Relaxed structures: Cmcm InI(001) on Ia-3 La2O3(110)

6 cells of InI(001) on 2 of La2O3(110), with [310] along [1-1-1]; the film is strained by +2.2% and −3.3% in the plane and −0.1% along its normal. The learned potential PET-MAD placed the film on the substrate, for up to three pairs of terminations. DFT then relaxed up to 6 Å on each side of the interface, with the rest of the substrate held and the rest of the film rigid, and the same atoms of each slab alone.

The interface (60 I, 60 In, 80 La and 120 O atoms), relaxed in r2SCAN+rVV10:
320
Lattice="9.8162 0 0 3.2721 18.5096 0 0 0 56" pbc="T T F"
O 5.573 0.933 6.949
La 1.867 5.608 6.899
O 2.301 10.188 6.949
La 8.412 14.863 6.899
O 5.866 8.563 6.995
O 12.41 17.818 6.995
La 4.71 3.201 7.139
O 4.21 5.542 7.082
La 7.981 7.83 7.106
La 11.254 12.456 7.139
O 10.754 14.797 7.082
La 4.709 17.085 7.106
O 9.386 5.976 7.19
O 6.114 15.231 7.19
La 7.859 1.274 7.301
O 2.182 3.456 7.302
La 4.586 10.528 7.301
O 8.727 12.711 7.302
O 6.941 3.511 7.396
O 3.669 12.766 7.396
O 8.988 9.176 8.615
O 5.716 18.431 8.615
La 4.751 7.072 8.697
La 11.295 16.327 8.697
O 2.235 6.875 8.779
O 8.779 16.13 8.779
O 9.24 2.401 8.924
La 8.243 4.601 8.92
O 5.968 11.656 8.924
La 4.971 13.856 8.92
O 7.155 6.83 9.02
La 11.42 9.248 8.971
O 3.883 16.084 9.02
La 8.148 18.503 8.971
La 1.767 2.192 9.232
La 8.311 11.447 9.232
O 7.274 0.117 9.267
O 4.268 2.349 9.252
O 4.002 9.372 9.267
O 10.812 11.604 9.252
O 7.106 3.474 10.843
O 4.337 5.976 10.832
La 8.363 7.955 10.81
O 3.834 12.729 10.843
O 10.881 15.23 10.832
La 5.091 17.21 10.81
La 8.341 1.429 11.008
O 9.273 5.659 10.953
La 1.822 6.041 11.009
La 5.069 10.683 11.008
O 6.001 14.914 10.953
La 8.367 15.296 11.009
O 2.224 3.686 11.081
O 10.682 8.359 11.145
O 8.768 12.94 11.081
O 7.41 17.614 11.145
O 0.886 0.883 11.16
La 4.739 3.617 11.218
O 7.43 10.138 11.16
La 11.283 12.872 11.218
O 4.167 9.246 12.689
O 10.711 18.501 12.689
La 7.994 4.759 12.761
O 7.328 7.166 12.779
La 4.722 14.014 12.761
O 4.056 16.421 12.779
O 4.056 2.019 12.9
O 10.601 11.274 12.9
La 1.636 2.314 12.99
La 4.908 6.941 12.99
La 8.18 11.569 12.99
La 11.452 16.196 12.99
O 9.032 2.609 13.079
O 5.76 11.864 13.079
O 2.488 6.716 13.2
La 1.823 9.123 13.218
O 9.032 15.971 13.2
La 8.367 18.378 13.218
O 5.649 4.636 13.29
O 12.193 13.891 13.29
La 8.367 1.025 14.765
O 2.377 3.726 14.836
La 5.095 10.28 14.765
O 8.921 12.981 14.836
O 1.041 0.953 14.926
O 8.921 5.52 14.851
O 7.586 10.208 14.926
O 5.649 14.775 14.851
La 4.722 3.207 14.993
La 7.994 7.834 14.993
La 11.266 12.462 14.993
La 4.722 17.089 14.993
O 5.503 7.937 15.136
O 10.367 8.241 15.061
O 12.047 17.192 15.136
O 7.095 17.495 15.061
O 5.993 1.169 15.151
La 1.45 5.916 15.222
O 2.721 10.424 15.151
La 7.994 15.171 15.222
O 5.76 4.558 16.697
O 2.488 13.812 16.697
O 8.775 2.271 16.787
La 1.45 2.446 16.769
O 5.503 11.525 16.787
La 7.994 11.7 16.769
O 2.721 7.071 16.908
O 9.265 16.326 16.908
La 4.908 0 16.997
La 8.18 4.627 16.997
La 1.636 9.255 16.997
La 4.908 13.882 16.997
O 3.823 2.184 17.087
O 10.367 11.438 17.087
La 5.095 6.809 17.226
O 7.586 6.984 17.208
La 11.639 16.064 17.226
O 4.314 16.239 17.208
O 10.601 4.697 17.297
O 7.328 13.952 17.297
La 5.095 3.339 18.773
O 10.367 8.085 18.843
La 11.639 12.594 18.773
O 7.095 17.34 18.843
O 5.993 1.014 18.933
O 1.041 1.318 18.858
O 2.721 10.269 18.933
O 7.586 10.572 18.858
La 8.367 1.421 19.001
La 1.823 6.048 19.001
La 5.095 10.675 19.001
La 8.367 15.303 19.001
O 7.439 3.735 19.144
O 5.503 8.302 19.069
O 4.167 12.99 19.144
O 12.047 17.557 19.069
O 4.167 5.529 19.158
La 7.994 8.23 19.229
O 10.711 14.783 19.158
La 4.722 17.485 19.229
O 0.878 4.637 20.717
O 7.422 13.881 20.7
La 4.724 0.132 20.79
O 4.051 2.54 20.799
La 11.251 9.392 20.79
O 10.606 11.796 20.796
O 7.352 6.62 20.927
O 4.051 15.9 20.932
La 1.639 2.319 20.989
La 4.929 6.938 21.004
La 8.192 11.556 21.007
La 11.432 16.191 21.01
O 2.492 7.242 21.089
O 9.042 16.497 21.056
O 9.028 2.083 21.231
O 8.913 9.265 21.236
O 5.757 11.351 21.194
La 5.11 13.735 21.217
O 2.366 0.001 21.346
La 8.372 4.496 21.251
La 1.834 5.689 22.778
La 8.38 14.931 22.799
O 5.664 0.908 22.879
O 4.271 5.611 22.936
O 5.653 8.327 22.857
O 2.374 10.13 22.912
O 12.15 17.575 22.948
La 4.718 3.237 23.029
La 11.283 12.485 23.031
O 10.862 14.853 22.954
La 4.685 17.036 23.025
O 2.167 3.33 23.129
La 8.044 7.848 23.068
O 3.892 12.864 23.144
O 7.141 3.63 23.186
La 4.734 10.497 23.203
O 8.776 12.564 23.158
O 5.986 14.988 23.217
La 7.995 1.3 23.273
O 9.298 5.72 23.261
O 9.181 9.384 24.402
O 8.875 16.461 24.445
O 7.025 6.597 24.772
La 4.798 7.073 24.771
O 6.076 11.621 24.803
La 11.186 16.382 24.794
O 5.508 18.432 24.819
O 4.098 2.211 24.947
O 2.279 6.957 24.863
La 5.002 13.769 24.943
La 4.891 0.051 25
O 9.214 2.409 25.034
La 8.127 4.7 24.997
O 3.786 15.852 25.008
La 1.831 2.206 25.137
La 1.686 9.393 25.072
La 8.496 11.408 25.143
O 10.793 11.621 25.088
O 4.104 9.29 25.236
O 7.261 0.175 25.325
In 1.599 5.647 26.414
In 4.922 17.004 26.522
In 5.632 10.108 26.631
In 8.188 1.409 26.862
I 5.298 4.721 27.184
I 7.633 14.021 27.239
I 3.49 12.116 27.516
I 9.84 7.831 27.711
I 11.772 16.658 28.097
I 2.197 1.667 28.308
In 7.381 17.421 28.359
In 9.976 11.483 28.472
In 9.221 1.052 29.901
In 7.427 6.735 30.142
I 3.7 7.601 30.068
I 9.565 4.446 30.186
In 5.473 13.171 30.171
I 5.765 1.369 30.279
In 3.688 3.803 30.263
I 7.492 10.634 30.328
In 9.405 16.182 30.424
I 5.324 16.782 30.444
I 11.121 13.608 30.454
In 11.494 9.69 30.553
I 2.158 1.761 32.624
In 8.045 2.428 32.626
I 5.975 4.846 32.624
In 2.047 5.513 32.626
I 9.793 7.931 32.624
In 5.864 8.598 32.626
I 3.794 11.015 32.624
In 9.681 11.682 32.626
I 7.611 14.1 32.624
In 3.683 14.768 32.626
I 11.429 17.185 32.624
In 7.5 17.852 32.626
In 9.711 0.722 34.978
I 5.782 1.382 34.976
In 3.712 3.807 34.978
I 9.599 4.466 34.976
In 7.529 6.892 34.978
I 3.6 7.551 34.976
In 11.347 9.977 34.978
I 7.418 10.636 34.976
In 5.348 13.062 34.978
I 11.235 13.721 34.976
In 9.165 16.147 34.978
I 5.236 16.806 34.976
I 2.158 1.761 37.329
In 8.045 2.428 37.33
I 5.975 4.846 37.329
In 2.047 5.513 37.33
I 9.793 7.931 37.329
In 5.864 8.598 37.33
I 3.794 11.015 37.329
In 9.681 11.682 37.33
I 7.611 14.1 37.329
In 3.683 14.768 37.33
I 11.429 17.185 37.329
In 7.5 17.852 37.33
In 9.711 0.722 39.683
I 5.782 1.382 39.68
In 3.712 3.807 39.683
I 9.599 4.466 39.68
In 7.529 6.892 39.683
I 3.6 7.551 39.68
In 11.347 9.977 39.683
I 7.418 10.636 39.68
In 5.348 13.062 39.683
I 11.235 13.721 39.68
In 9.165 16.147 39.683
I 5.236 16.806 39.68
I 2.158 1.761 42.033
In 8.045 2.428 42.035
I 5.975 4.846 42.033
In 2.047 5.513 42.035
I 9.793 7.931 42.033
In 5.864 8.598 42.035
I 3.794 11.015 42.033
In 9.681 11.682 42.035
I 7.611 14.1 42.033
In 3.683 14.768 42.035
I 11.429 17.185 42.033
In 7.5 17.852 42.035
In 9.711 0.722 44.388
I 5.782 1.382 44.385
In 3.712 3.807 44.388
I 9.599 4.466 44.385
In 7.529 6.892 44.388
I 3.6 7.551 44.385
In 11.347 9.977 44.388
I 7.418 10.636 44.385
In 5.348 13.062 44.388
I 11.235 13.721 44.385
In 9.165 16.147 44.388
I 5.236 16.806 44.385
I 2.193 1.721 46.779
I 6.01 4.806 46.779
I 9.827 7.891 46.779
I 3.829 10.975 46.779
I 7.646 14.06 46.779
I 11.464 17.145 46.779
In 8.032 2.396 46.866
In 2.033 5.481 46.866
In 5.851 8.566 46.866
In 9.668 11.651 46.866
In 3.669 14.736 46.866
In 7.487 17.821 46.866
In 9.827 0.55 49.025
In 3.829 3.635 49.025
In 7.646 6.72 49.025
In 11.463 9.805 49.025
In 5.465 12.889 49.025
In 9.282 15.974 49.025
I 5.924 1.236 49.148
I 9.742 4.321 49.148
I 3.743 7.406 49.148
I 7.56 10.491 49.148
I 11.378 13.576 49.148
I 5.379 16.661 49.148

The strained slab of Cmcm InI(001) alone (60 I and 60 In atoms), relaxed in r2SCAN+rVV10:
120
Lattice="9.8162 0 0 3.2721 18.5096 0 0 0 34.56" pbc="T T F"
I 2.046 1.856 6.669
I 5.866 4.94 6.669
I 9.684 8.024 6.669
I 3.684 11.109 6.668
I 7.5 14.195 6.668
I 11.318 17.28 6.668
In 7.924 2.579 6.808
In 1.926 5.66 6.809
In 5.742 8.746 6.808
In 9.558 11.834 6.807
In 3.559 14.92 6.807
In 7.376 18.006 6.807
In 9.715 0.724 8.924
In 3.721 3.812 8.926
In 7.539 6.898 8.924
In 11.353 9.98 8.921
In 5.351 13.063 8.922
In 9.168 16.148 8.921
I 5.742 1.418 9.026
I 9.56 4.503 9.027
I 3.561 7.588 9.027
I 7.379 10.673 9.026
I 11.195 13.757 9.026
I 5.197 16.842 9.025
I 2.153 1.751 11.394
In 8.041 2.418 11.396
I 5.971 4.836 11.394
In 2.042 5.503 11.396
I 9.788 7.921 11.394
In 5.86 8.588 11.396
I 3.789 11.006 11.394
In 9.677 11.673 11.396
I 7.607 14.091 11.394
In 3.678 14.758 11.396
I 11.424 17.176 11.394
In 7.496 17.843 11.396
In 9.706 0.713 13.749
I 5.777 1.372 13.746
In 3.707 3.797 13.749
I 9.595 4.457 13.746
In 7.525 6.882 13.749
I 3.596 7.542 13.746
In 11.342 9.967 13.749
I 7.413 10.627 13.746
In 5.343 13.052 13.749
I 11.231 13.711 13.746
In 9.161 16.137 13.749
I 5.232 16.797 13.746
I 2.153 1.751 16.099
In 8.041 2.418 16.101
I 5.971 4.836 16.099
In 2.042 5.503 16.101
I 9.788 7.921 16.099
In 5.86 8.588 16.101
I 3.789 11.006 16.099
In 9.677 11.673 16.101
I 7.607 14.091 16.099
In 3.678 14.758 16.101
I 11.424 17.176 16.099
In 7.496 17.843 16.101
In 9.706 0.713 18.453
I 5.777 1.372 18.451
In 3.707 3.797 18.453
I 9.595 4.457 18.451
In 7.525 6.882 18.453
I 3.596 7.542 18.451
In 11.342 9.967 18.453
I 7.413 10.627 18.451
In 5.343 13.052 18.453
I 11.231 13.711 18.451
In 9.161 16.137 18.453
I 5.232 16.797 18.451
I 2.153 1.751 20.804
In 8.041 2.418 20.805
I 5.971 4.836 20.804
In 2.042 5.503 20.805
I 9.788 7.921 20.804
In 5.86 8.588 20.805
I 3.789 11.006 20.804
In 9.677 11.673 20.805
I 7.607 14.091 20.804
In 3.678 14.758 20.805
I 11.424 17.176 20.804
In 7.496 17.843 20.805
In 9.706 0.713 23.158
I 5.777 1.372 23.155
In 3.707 3.797 23.158
I 9.595 4.457 23.155
In 7.525 6.882 23.158
I 3.596 7.542 23.155
In 11.342 9.967 23.158
I 7.413 10.627 23.155
In 5.343 13.052 23.158
I 11.231 13.711 23.155
In 9.161 16.137 23.158
I 5.232 16.797 23.155
I 2.188 1.711 25.549
I 6.005 4.796 25.549
I 9.823 7.881 25.549
I 3.824 10.966 25.549
I 7.642 14.051 25.549
I 11.459 17.136 25.549
In 8.028 2.387 25.636
In 2.029 5.472 25.636
In 5.846 8.556 25.636
In 9.664 11.641 25.636
In 3.665 14.726 25.636
In 7.482 17.811 25.636
In 9.823 0.54 27.795
In 3.824 3.625 27.795
In 7.641 6.71 27.795
In 11.459 9.795 27.795
In 5.46 12.88 27.795
In 9.278 15.965 27.795
I 5.92 1.226 27.918
I 9.737 4.311 27.918
I 3.738 7.396 27.918
I 7.556 10.481 27.918
I 11.373 13.566 27.918
I 5.374 16.651 27.918

The interface (60 I, 60 In, 80 La and 120 O atoms), relaxed in r2SCAN+rVV10:
320
Lattice="9.8162 0 0 3.2721 18.5096 0 0 0 56" pbc="T T F"
O 0.89 4.561 6.929
O 7.434 13.815 6.929
La 4.711 0.272 6.986
O 4.1 2.507 6.997
La 11.255 9.527 6.986
O 10.644 11.761 6.997
O 7.115 6.402 7.129
O 3.843 15.656 7.129
La 1.665 2.4 7.217
La 4.948 6.988 7.19
O 2.652 7.501 7.209
La 8.209 11.655 7.217
La 11.492 16.243 7.19
O 9.196 16.756 7.209
La 8.451 4.477 7.376
La 5.179 13.732 7.376
O 2.568 0.045 7.541
O 9.157 2.122 7.467
O 9.112 9.3 7.541
O 5.885 11.377 7.467
La 1.816 5.771 8.706
La 8.36 15.025 8.706
O 4.325 5.663 8.913
O 5.628 8.332 8.873
O 10.869 14.918 8.913
O 12.172 17.586 8.873
O 5.627 0.937 8.959
La 8.02 7.83 8.996
O 2.355 10.192 8.959
La 4.748 17.084 8.996
La 4.753 3.272 9.093
La 11.297 12.527 9.093
O 2.262 3.368 9.237
O 7.13 3.611 9.188
O 9.265 5.779 9.189
O 8.806 12.623 9.237
O 3.858 12.866 9.188
O 5.993 15.034 9.189
La 8.031 1.32 9.303
La 4.759 10.575 9.303
O 9.029 9.168 10.787
O 5.756 18.423 10.787
O 2.236 6.903 10.852
La 4.723 7.082 10.884
O 8.781 16.157 10.852
La 11.268 16.337 10.884
O 9.284 2.456 11.01
O 6.012 11.711 11.01
La 4.898 0.006 11.09
La 8.2 4.638 11.09
O 7.094 6.813 11.14
La 11.442 9.261 11.09
La 4.928 13.893 11.09
O 3.822 16.067 11.14
La 1.826 2.185 11.301
O 4.312 2.358 11.3
La 8.37 11.44 11.301
O 10.856 11.613 11.3
O 7.343 0.053 11.383
O 4.071 9.308 11.383
La 8.367 7.966 12.841
La 5.095 17.221 12.841
O 7.095 3.458 12.912
O 4.314 5.945 12.927
O 3.823 12.713 12.912
O 10.858 15.2 12.927
O 9.265 5.642 13.002
O 5.993 14.896 13.002
La 8.367 1.421 13.07
O 2.231 3.675 13.138
La 1.823 6.048 13.07
La 5.095 10.675 13.07
O 8.775 12.929 13.138
La 8.367 15.303 13.07
O 0.895 0.901 13.227
O 10.711 8.362 13.213
O 7.439 10.156 13.227
O 7.439 17.617 13.213
La 4.722 3.602 13.298
La 11.266 12.857 13.298
La 7.994 4.759 14.845
O 4.167 9.246 14.773
La 4.722 14.014 14.845
O 10.711 18.501 14.773
O 7.328 7.166 14.863
O 4.056 16.421 14.863
O 4.056 2.019 14.984
O 10.601 11.274 14.984
La 1.636 2.314 15.074
La 4.908 6.941 15.074
La 8.18 11.569 15.074
La 11.452 16.196 15.074
O 9.032 2.609 15.163
O 5.76 11.864 15.163
O 2.488 6.716 15.284
La 1.823 9.123 15.302
O 9.032 15.971 15.284
La 8.367 18.378 15.302
O 5.649 4.636 15.374
O 12.193 13.891 15.374
La 8.367 1.025 16.849
La 5.095 10.28 16.849
O 2.377 3.726 16.92
O 8.921 5.52 16.935
O 8.921 12.981 16.92
O 5.649 14.775 16.935
O 1.041 0.953 17.009
O 7.586 10.208 17.009
La 4.722 3.207 17.077
La 7.994 7.834 17.077
O 10.367 8.241 17.145
La 11.266 12.462 17.077
La 4.722 17.089 17.077
O 7.095 17.495 17.145
O 5.993 1.169 17.235
O 5.503 7.937 17.22
O 2.721 10.424 17.235
O 12.047 17.192 17.22
La 1.45 5.916 17.306
La 7.994 15.171 17.306
O 5.76 4.558 18.781
O 2.488 13.812 18.781
O 8.775 2.271 18.87
La 1.45 2.446 18.853
O 5.503 11.525 18.87
La 7.994 11.7 18.853
O 2.721 7.071 18.991
O 9.265 16.326 18.991
La 4.908 0 19.081
La 8.18 4.627 19.081
La 1.636 9.255 19.081
La 4.908 13.882 19.081
O 3.823 2.184 19.171
O 10.367 11.438 19.171
La 5.095 6.809 19.309
O 7.586 6.984 19.292
La 11.639 16.064 19.309
O 4.314 16.239 19.292
O 10.601 4.697 19.381
O 7.328 13.952 19.381
La 5.117 3.336 20.864
O 10.367 8.067 20.924
O 7.573 10.563 20.922
La 11.644 12.616 20.865
O 7.08 17.323 20.907
O 6.015 1.02 20.984
O 1.062 1.319 20.975
O 2.745 10.258 20.987
La 8.374 1.451 21.122
La 1.826 6.032 21.088
O 5.5 8.31 21.142
La 5.092 10.687 21.101
La 8.379 15.295 21.086
O 12.078 17.592 21.119
O 7.468 3.789 21.239
O 4.169 5.524 21.22
O 10.71 14.808 21.21
La 7.997 8.254 21.268
O 4.199 13.006 21.274
La 4.712 17.479 21.304
La 4.756 0.089 22.838
O 10.633 11.756 22.828
O 4.044 2.539 22.882
O 1.024 4.593 22.873
La 11.315 9.378 22.851
O 7.434 13.895 22.856
O 7.322 6.776 23.041
La 1.65 2.287 23.118
La 4.881 6.936 23.057
La 8.221 11.594 23.086
O 4.094 15.923 23.077
La 11.42 16.29 23.143
O 2.5 7.2 23.184
O 8.998 16.446 23.189
O 9.083 2.172 23.341
La 8.39 4.588 23.364
O 8.937 9.293 23.402
O 5.754 11.277 23.394
La 5.105 13.747 23.385
O 5.68 18.496 23.475
O 5.982 0.948 24.565
O 10.873 14.623 24.601
O 2.611 10.307 24.681
O 12.361 17.86 24.721
O 7.005 3.569 24.82
O 4.314 5.441 24.889
La 1.832 5.613 24.867
La 8.487 14.792 24.859
La 4.816 3.095 25.022
O 9.404 6.176 24.994
La 8.037 7.939 24.963
O 5.598 8.216 24.995
O 8.914 12.571 25.028
La 4.677 17.117 25.014
La 11.287 12.465 25.05
La 8.01 1.375 25.248
La 4.699 10.463 25.308
O 6.056 15.134 25.252
O 2.265 3.238 25.372
O 4.064 12.839 25.365
In 5.351 6.507 26.482
In 5.457 13.745 26.855
In 1.63 1.981 27.007
I 4.793 1.015 27.747
I 2.617 7.306 27.675
I 8.645 3.514 27.931
I 6.794 9.908 27.888
In 8.145 6.557 28.054
I 10.109 13.326 28.108
I 3.976 16.187 28.122
In 10.325 16.873 28.157
In 2.369 10.74 28.374
In 7.127 12.788 29.409
I 2.483 3.6 29.898
In 5.632 18.418 30.143
In 6.198 2.819 30.225
I 7.838 16.096 30.168
I 8.272 0.399 30.333
In 10.308 5.938 30.349
In 4.388 9.117 30.348
I 10.117 9.758 30.291
I 6.13 6.566 30.423
I 3.815 12.801 30.399
In 11.584 15.096 30.525
I 4.708 0.864 32.609
In 0.779 1.53 32.611
I 8.525 3.948 32.609
In 4.596 4.615 32.611
I 2.526 7.033 32.609
In 8.414 7.7 32.611
I 6.344 10.118 32.609
In 2.415 10.785 32.611
I 10.161 13.203 32.609
In 6.233 13.87 32.611
I 4.162 16.288 32.609
In 10.05 16.955 32.611
I 8.332 0.484 34.961
In 6.262 2.91 34.964
I 2.333 3.569 34.961
In 10.079 5.995 34.964
I 6.15 6.654 34.961
In 4.08 9.08 34.964
I 9.967 9.739 34.961
In 7.898 12.165 34.964
I 3.969 12.824 34.961
In 11.715 15.25 34.964
I 7.786 15.909 34.961
In 5.716 18.335 34.964
I 4.708 0.864 37.314
In 0.779 1.53 37.316
I 8.525 3.948 37.314
In 4.596 4.615 37.316
I 2.526 7.033 37.314
In 8.414 7.7 37.316
I 6.344 10.118 37.314
In 2.415 10.785 37.316
I 10.161 13.203 37.314
In 6.233 13.87 37.316
I 4.162 16.288 37.314
In 10.05 16.955 37.316
I 8.332 0.484 39.666
In 6.262 2.91 39.669
I 2.333 3.569 39.666
In 10.079 5.995 39.669
I 6.15 6.654 39.666
In 4.08 9.08 39.669
I 9.967 9.739 39.666
In 7.898 12.165 39.669
I 3.969 12.824 39.666
In 11.715 15.25 39.669
I 7.786 15.909 39.666
In 5.716 18.335 39.669
I 4.708 0.864 42.019
In 0.779 1.53 42.02
I 8.525 3.948 42.019
In 4.596 4.615 42.02
I 2.526 7.033 42.019
In 8.414 7.7 42.02
I 6.344 10.118 42.019
In 2.415 10.785 42.02
I 10.161 13.203 42.019
In 6.233 13.87 42.02
I 4.162 16.288 42.019
In 10.05 16.955 42.02
I 8.332 0.484 44.37
In 6.262 2.91 44.373
I 2.333 3.569 44.37
In 10.079 5.995 44.373
I 6.15 6.654 44.37
In 4.08 9.08 44.373
I 9.967 9.739 44.37
In 7.898 12.165 44.373
I 3.969 12.824 44.37
In 11.715 15.25 44.373
I 7.786 15.909 44.37
In 5.716 18.335 44.373
I 4.742 0.823 46.764
I 8.56 3.908 46.764
I 2.561 6.993 46.764
I 6.379 10.078 46.764
I 10.196 13.163 46.764
I 4.197 16.248 46.764
In 0.766 1.499 46.851
In 4.583 4.584 46.851
In 8.401 7.669 46.851
In 2.402 10.754 46.851
In 6.219 13.839 46.851
In 10.037 16.924 46.851
In 6.378 2.737 49.011
In 10.196 5.822 49.011
In 4.197 8.907 49.011
In 8.014 11.992 49.011
In 11.832 15.077 49.011
In 5.833 18.162 49.011
I 8.474 0.339 49.133
I 2.475 3.424 49.133
I 6.293 6.509 49.133
I 10.11 9.594 49.133
I 4.111 12.679 49.133
I 7.929 15.764 49.133
